Relaxed structures from a DFT study of Ru(hfac)(CO)2 adsorbed on Ru(0001)

They can include metastable forms and reference structures, such as a clean host or a free molecule. Learned potentials proposed many of the starting structures, and made any amorphous part.

A slab (C7F6HO4Ru101), relaxed in rev-vdW-DF2 with the first 50 atoms held:
119
Lattice="13.5531 0 0 -6.7765 11.7373 0 0 0 25" pbc="T T F"
Ru 0 1.565 6
Ru 2.711 1.565 6
Ru 5.421 1.565 6
Ru 8.132 1.565 6
Ru 10.842 1.565 6
Ru -1.355 3.912 6
Ru 1.355 3.912 6
Ru 4.066 3.912 6
Ru 6.777 3.912 6
Ru 9.487 3.912 6
Ru -2.711 6.26 6
Ru 0 6.26 6
Ru 2.711 6.26 6
Ru 5.421 6.26 6
Ru 8.132 6.26 6
Ru -4.066 8.607 6
Ru -1.355 8.607 6
Ru 1.355 8.607 6
Ru 4.066 8.607 6
Ru 6.776 8.607 6
Ru -5.421 10.955 6
Ru -2.711 10.955 6
Ru 0 10.955 6
Ru 2.711 10.955 6
Ru 5.421 10.955 6
Ru 1.355 0.782 8.138
Ru 4.066 0.782 8.138
Ru 6.777 0.782 8.138
Ru 9.487 0.782 8.138
Ru 12.198 0.782 8.138
Ru 0 3.13 8.138
Ru 2.711 3.13 8.138
Ru 5.421 3.13 8.138
Ru 8.132 3.13 8.138
Ru 10.843 3.13 8.138
Ru -1.355 5.477 8.138
Ru 1.355 5.477 8.138
Ru 4.066 5.477 8.138
Ru 6.777 5.477 8.138
Ru 9.487 5.477 8.138
Ru -2.711 7.825 8.138
Ru 0 7.825 8.138
Ru 2.711 7.825 8.138
Ru 5.421 7.825 8.138
Ru 8.132 7.825 8.138
Ru -4.066 10.172 8.138
Ru -1.355 10.172 8.138
Ru 1.355 10.172 8.138
Ru 4.066 10.172 8.138
Ru 6.777 10.172 8.138
Ru 9.486 3.871 10.221
Ru -2.672 6.279 10.221
Ru 8.09 6.28 10.219
Ru -0.004 1.57 10.281
Ru 2.709 1.569 10.273
Ru 5.423 1.571 10.282
Ru 8.129 1.555 10.258
Ru 10.843 1.556 10.258
Ru -1.355 3.907 10.291
Ru 1.356 3.912 10.287
Ru 4.064 3.911 10.287
Ru 6.775 3.907 10.292
Ru -0.012 6.259 10.302
Ru 2.71 6.256 10.287
Ru 5.43 6.26 10.302
Ru -4.067 8.619 10.257
Ru -1.353 8.612 10.273
Ru 1.356 8.604 10.284
Ru 4.064 8.604 10.283
Ru 6.771 8.613 10.274
Ru 2.709 10.944 10.284
Ru -5.42 10.955 10.28
Ru -2.714 10.954 10.28
Ru -0.007 10.956 10.288
Ru 5.425 10.957 10.289
Ru 9.485 5.555 12.137
Ru 9.488 0.741 12.323
Ru 1.361 0.782 12.341
Ru 4.061 0.783 12.341
Ru 6.777 0.768 12.34
Ru 12.196 0.769 12.341
Ru 2.71 3.125 12.345
Ru 1.363 5.486 12.344
Ru 4.057 5.484 12.344
Ru 0.02 7.836 12.348
Ru 2.711 7.821 12.346
Ru 5.401 7.838 12.348
Ru -4.068 10.217 12.34
Ru -1.342 10.194 12.339
Ru 1.352 10.171 12.341
Ru 4.068 10.17 12.341
Ru 6.762 10.195 12.34
Ru 0.026 3.123 12.353
Ru 5.396 3.127 12.352
Ru 8.136 3.142 12.387
Ru 10.838 3.143 12.387
Ru -1.384 5.473 12.4
Ru 6.804 5.474 12.4
Ru -2.711 7.847 12.444
Ru 8.132 7.847 12.444
Ru 9.49 6.572 14.382
C 9.486 3.18 14.458
C 8.158 3.78 14.465
C 10.816 3.778 14.463
O -2.49 5.132 14.475
O 7.913 5.133 14.475
C -2.657 7.946 14.585
C 8.087 7.95 14.583
H 9.485 2.156 14.842
F -0.444 3.37 15.052
F 5.866 3.378 15.063
F 7.276 1.732 15.386
F 11.696 1.729 15.384
C -1.74 3.081 15.391
C 7.162 3.084 15.396
O -2.048 8.554 15.39
O 7.482 8.559 15.39
F -1.902 3.493 16.667
F 7.331 3.494 16.672

A slab (C7F6HO4Ru101), relaxed in rev-vdW-DF2 with the first 50 atoms held:
119
Lattice="13.5531 0 0 -6.7765 11.7373 0 0 0 25" pbc="T T F"
Ru 0 1.565 6
Ru 2.711 1.565 6
Ru 5.421 1.565 6
Ru 8.132 1.565 6
Ru 10.842 1.565 6
Ru -1.355 3.912 6
Ru 1.355 3.912 6
Ru 4.066 3.912 6
Ru 6.777 3.912 6
Ru 9.487 3.912 6
Ru -2.711 6.26 6
Ru 0 6.26 6
Ru 2.711 6.26 6
Ru 5.421 6.26 6
Ru 8.132 6.26 6
Ru -4.066 8.607 6
Ru -1.355 8.607 6
Ru 1.355 8.607 6
Ru 4.066 8.607 6
Ru 6.776 8.607 6
Ru -5.421 10.955 6
Ru -2.711 10.955 6
Ru 0 10.955 6
Ru 2.711 10.955 6
Ru 5.421 10.955 6
Ru 1.355 0.782 8.138
Ru 4.066 0.782 8.138
Ru 6.777 0.782 8.138
Ru 9.487 0.782 8.138
Ru 12.198 0.782 8.138
Ru 0 3.13 8.138
Ru 2.711 3.13 8.138
Ru 5.421 3.13 8.138
Ru 8.132 3.13 8.138
Ru 10.843 3.13 8.138
Ru -1.355 5.477 8.138
Ru 1.355 5.477 8.138
Ru 4.066 5.477 8.138
Ru 6.777 5.477 8.138
Ru 9.487 5.477 8.138
Ru -2.711 7.825 8.138
Ru 0 7.825 8.138
Ru 2.711 7.825 8.138
Ru 5.421 7.825 8.138
Ru 8.132 7.825 8.138
Ru -4.066 10.172 8.138
Ru -1.355 10.172 8.138
Ru 1.355 10.172 8.138
Ru 4.066 10.172 8.138
Ru 6.777 10.172 8.138
Ru -0.004 1.56 10.268
Ru 2.715 1.554 10.261
Ru 5.43 1.565 10.281
Ru 8.134 1.562 10.275
Ru 10.838 1.562 10.279
Ru -1.367 3.916 10.28
Ru 1.346 3.924 10.272
Ru 4.073 3.912 10.265
Ru 6.777 3.914 10.27
Ru 9.481 3.91 10.274
Ru -2.712 6.259 10.279
Ru -0.009 6.261 10.28
Ru 2.721 6.259 10.282
Ru 5.422 6.268 10.264
Ru 8.135 6.264 10.279
Ru -4.07 8.602 10.287
Ru -1.352 8.603 10.281
Ru 1.356 8.605 10.274
Ru 4.065 8.601 10.278
Ru 6.77 8.607 10.28
Ru -5.428 10.951 10.261
Ru -2.713 10.956 10.277
Ru 0 10.956 10.274
Ru 2.708 10.958 10.272
Ru 5.421 10.958 10.274
Ru 6.805 0.781 12.337
Ru 9.491 0.781 12.342
Ru 12.185 0.773 12.338
Ru -0.052 3.142 12.322
Ru 2.65 3.084 12.316
Ru 8.118 3.124 12.335
Ru 10.828 3.131 12.34
Ru -1.375 5.475 12.34
Ru 6.803 5.493 12.338
Ru 9.492 5.469 12.339
Ru -2.716 7.816 12.337
Ru -0.01 7.835 12.332
Ru 5.422 7.845 12.342
Ru 8.126 7.822 12.342
Ru 2.713 7.869 12.335
Ru -4.065 10.138 12.33
Ru -1.331 10.147 12.338
Ru 1.362 10.171 12.335
Ru 4.064 10.177 12.337
Ru 6.762 10.162 12.339
Ru 4.096 0.709 12.408
Ru 1.345 0.797 12.372
Ru 5.453 3.119 12.359
Ru 1.311 5.514 12.372
Ru 4.089 5.495 12.459
C 3.011 5.3 14.12
O 2.328 2.7 14.317
C 2.015 1.326 14.376
C 3.201 0.425 14.47
Ru 4.19 3.709 14.568
O 1.942 5.665 14.589
H -3.834 11.104 14.642
C 5.692 4.684 15.05
C 4.428 0.81 15.087
F -1.65 10.223 15.108
F -0.097 1.891 15.362
O 6.602 5.296 15.435
F 6.642 0.011 15.534
C 1.011 1.125 15.511
O 4.816 1.976 15.461
F -6.161 11.569 15.604
C -1.44 11.451 15.674
F 1.564 1.461 16.709
F -1.7 11.323 16.991

A slab (C7F6HO4Ru101), relaxed in rev-vdW-DF2 with the first 50 atoms held:
119
Lattice="13.5531 0 0 -6.7765 11.7373 0 0 0 25" pbc="T T F"
Ru 0 1.565 6
Ru 2.711 1.565 6
Ru 5.421 1.565 6
Ru 8.132 1.565 6
Ru 10.842 1.565 6
Ru -1.355 3.912 6
Ru 1.355 3.912 6
Ru 4.066 3.912 6
Ru 6.777 3.912 6
Ru 9.487 3.912 6
Ru -2.711 6.26 6
Ru 0 6.26 6
Ru 2.711 6.26 6
Ru 5.421 6.26 6
Ru 8.132 6.26 6
Ru -4.066 8.607 6
Ru -1.355 8.607 6
Ru 1.355 8.607 6
Ru 4.066 8.607 6
Ru 6.776 8.607 6
Ru -5.421 10.955 6
Ru -2.711 10.955 6
Ru 0 10.955 6
Ru 2.711 10.955 6
Ru 5.421 10.955 6
Ru 1.355 0.782 8.138
Ru 4.066 0.782 8.138
Ru 6.777 0.782 8.138
Ru 9.487 0.782 8.138
Ru 12.198 0.782 8.138
Ru 0 3.13 8.138
Ru 2.711 3.13 8.138
Ru 5.421 3.13 8.138
Ru 8.132 3.13 8.138
Ru 10.843 3.13 8.138
Ru -1.355 5.477 8.138
Ru 1.355 5.477 8.138
Ru 4.066 5.477 8.138
Ru 6.777 5.477 8.138
Ru 9.487 5.477 8.138
Ru -2.711 7.825 8.138
Ru 0 7.825 8.138
Ru 2.711 7.825 8.138
Ru 5.421 7.825 8.138
Ru 8.132 7.825 8.138
Ru -4.066 10.172 8.138
Ru -1.355 10.172 8.138
Ru 1.355 10.172 8.138
Ru 4.066 10.172 8.138
Ru 6.777 10.172 8.138
Ru 2.669 1.579 10.232
Ru 5.454 1.587 10.191
Ru -5.44 10.945 10.249
Ru -2.72 10.915 10.232
Ru 0 1.57 10.281
Ru 8.129 1.565 10.275
Ru 10.845 1.562 10.286
Ru -1.356 3.918 10.289
Ru 1.359 3.92 10.295
Ru 4.062 3.916 10.304
Ru 6.775 3.91 10.275
Ru 9.494 3.918 10.284
Ru -2.707 6.258 10.29
Ru 0.004 6.263 10.286
Ru 2.71 6.262 10.289
Ru 5.415 6.255 10.274
Ru 8.13 6.266 10.286
Ru -4.063 8.607 10.28
Ru -1.348 8.609 10.296
Ru 1.356 8.608 10.289
Ru 4.065 8.608 10.275
Ru 6.775 8.608 10.275
Ru 0.001 10.952 10.305
Ru 2.704 10.953 10.274
Ru 5.419 10.955 10.275
Ru 4.128 0.819 12.13
Ru 9.516 0.79 12.337
Ru 12.189 0.776 12.339
Ru 10.842 3.129 12.341
Ru 8.176 3.155 12.34
Ru -1.348 5.481 12.344
Ru 6.8 5.496 12.337
Ru 9.485 5.478 12.341
Ru 0.013 7.819 12.35
Ru 2.718 7.829 12.348
Ru 5.421 7.822 12.339
Ru 8.119 7.822 12.339
Ru 6.734 10.149 12.328
Ru 4.062 10.171 12.338
Ru 1.351 0.784 12.387
Ru 6.816 0.781 12.44
Ru -0.017 3.15 12.351
Ru 2.725 3.089 12.408
Ru 5.44 3.163 12.441
Ru 1.358 5.491 12.351
Ru 4.058 5.507 12.351
Ru -2.7 7.802 12.351
Ru -4.065 10.171 12.387
Ru -1.386 10.207 12.407
Ru 1.381 10.153 12.352
C 1.958 1.114 14.447
Ru 5.033 1.341 14.35
C -3.48 10.532 14.446
C -4.656 11.399 14.449
C 6.936 0.776 14.539
O 2.995 2.022 14.464
C 5.504 3.267 14.543
O -2.174 10.975 14.464
H -5.538 10.89 14.85
F 0.441 2.875 15.049
F -2.713 8.337 15.049
O 7.725 0.539 15.384
F -0.247 0.822 15.39
C 0.856 1.613 15.385
O 5.699 4.069 15.386
F -4.835 8.768 15.388
C -3.599 9.328 15.384
F 1.304 1.685 16.657
F -3.314 9.679 16.657

A slab (C7F6HO4Ru101), relaxed in rev-vdW-DF2 with the first 50 atoms held:
119
Lattice="13.5531 0 0 -6.7765 11.7373 0 0 0 25" pbc="T T F"
Ru 0 1.565 6
Ru 2.711 1.565 6
Ru 5.421 1.565 6
Ru 8.132 1.565 6
Ru 10.842 1.565 6
Ru -1.355 3.912 6
Ru 1.355 3.912 6
Ru 4.066 3.912 6
Ru 6.777 3.912 6
Ru 9.487 3.912 6
Ru -2.711 6.26 6
Ru 0 6.26 6
Ru 2.711 6.26 6
Ru 5.421 6.26 6
Ru 8.132 6.26 6
Ru -4.066 8.607 6
Ru -1.355 8.607 6
Ru 1.355 8.607 6
Ru 4.066 8.607 6
Ru 6.776 8.607 6
Ru -5.421 10.955 6
Ru -2.711 10.955 6
Ru 0 10.955 6
Ru 2.711 10.955 6
Ru 5.421 10.955 6
Ru 1.355 0.782 8.138
Ru 4.066 0.782 8.138
Ru 6.777 0.782 8.138
Ru 9.487 0.782 8.138
Ru 12.198 0.782 8.138
Ru 0 3.13 8.138
Ru 2.711 3.13 8.138
Ru 5.421 3.13 8.138
Ru 8.132 3.13 8.138
Ru 10.843 3.13 8.138
Ru -1.355 5.477 8.138
Ru 1.355 5.477 8.138
Ru 4.066 5.477 8.138
Ru 6.777 5.477 8.138
Ru 9.487 5.477 8.138
Ru -2.711 7.825 8.138
Ru 0 7.825 8.138
Ru 2.711 7.825 8.138
Ru 5.421 7.825 8.138
Ru 8.132 7.825 8.138
Ru -4.066 10.172 8.138
Ru -1.355 10.172 8.138
Ru 1.355 10.172 8.138
Ru 4.066 10.172 8.138
Ru 6.777 10.172 8.138
Ru -0.006 1.562 10.274
Ru 2.698 1.561 10.276
Ru 5.416 1.554 10.266
Ru 8.13 1.556 10.27
Ru 10.842 1.565 10.28
Ru -1.356 3.911 10.274
Ru 1.35 3.917 10.261
Ru 4.051 3.908 10.258
Ru 6.782 3.925 10.259
Ru 9.496 3.916 10.281
Ru -2.709 6.261 10.277
Ru -0.003 6.265 10.281
Ru 2.716 6.265 10.28
Ru 5.411 6.26 10.277
Ru 8.134 6.263 10.277
Ru -4.069 8.604 10.277
Ru -1.354 8.603 10.287
Ru 1.36 8.608 10.285
Ru 4.063 8.603 10.271
Ru 6.771 8.607 10.282
Ru -5.425 10.953 10.274
Ru -2.709 10.956 10.277
Ru 0.005 10.958 10.265
Ru 2.708 10.959 10.276
Ru 5.422 10.958 10.274
Ru 1.328 0.783 12.333
Ru 9.498 0.771 12.341
Ru 12.191 0.783 12.341
Ru 0.004 3.122 12.331
Ru 2.663 3.121 12.348
Ru 5.472 3.124 12.307
Ru 10.854 3.134 12.339
Ru 8.17 3.154 12.323
Ru -1.356 5.473 12.338
Ru 1.331 5.496 12.337
Ru 6.824 5.502 12.33
Ru 9.486 5.48 12.339
Ru -2.707 7.818 12.337
Ru 0.008 7.825 12.344
Ru 5.435 7.85 12.34
Ru 8.129 7.823 12.338
Ru 2.703 7.852 12.346
Ru -1.354 10.142 12.331
Ru -4.086 10.151 12.338
Ru 1.364 10.17 12.342
Ru 4.07 10.176 12.338
Ru 6.769 10.174 12.337
Ru 4.04 0.711 12.402
Ru 6.78 0.831 12.398
Ru 4.078 5.506 12.485
O 5.67 2.812 14.322
C 6.055 1.451 14.38
C 4.543 5.615 14.422
C 4.916 0.488 14.477
Ru 3.734 3.691 14.553
H -1.54 11.186 14.654
C 3.689 0.806 15.135
C 2.135 4.469 15.078
F -3.681 10.191 15.13
O 5.017 6.23 15.315
F 8.132 2.143 15.356
C 7.07 1.315 15.516
O 3.252 1.946 15.512
O 1.176 4.946 15.528
F 7.54 0.047 15.618
F -5.25 11.637 15.625
C -3.931 11.396 15.726
F 6.502 1.628 16.712
F -3.627 11.256 17.033
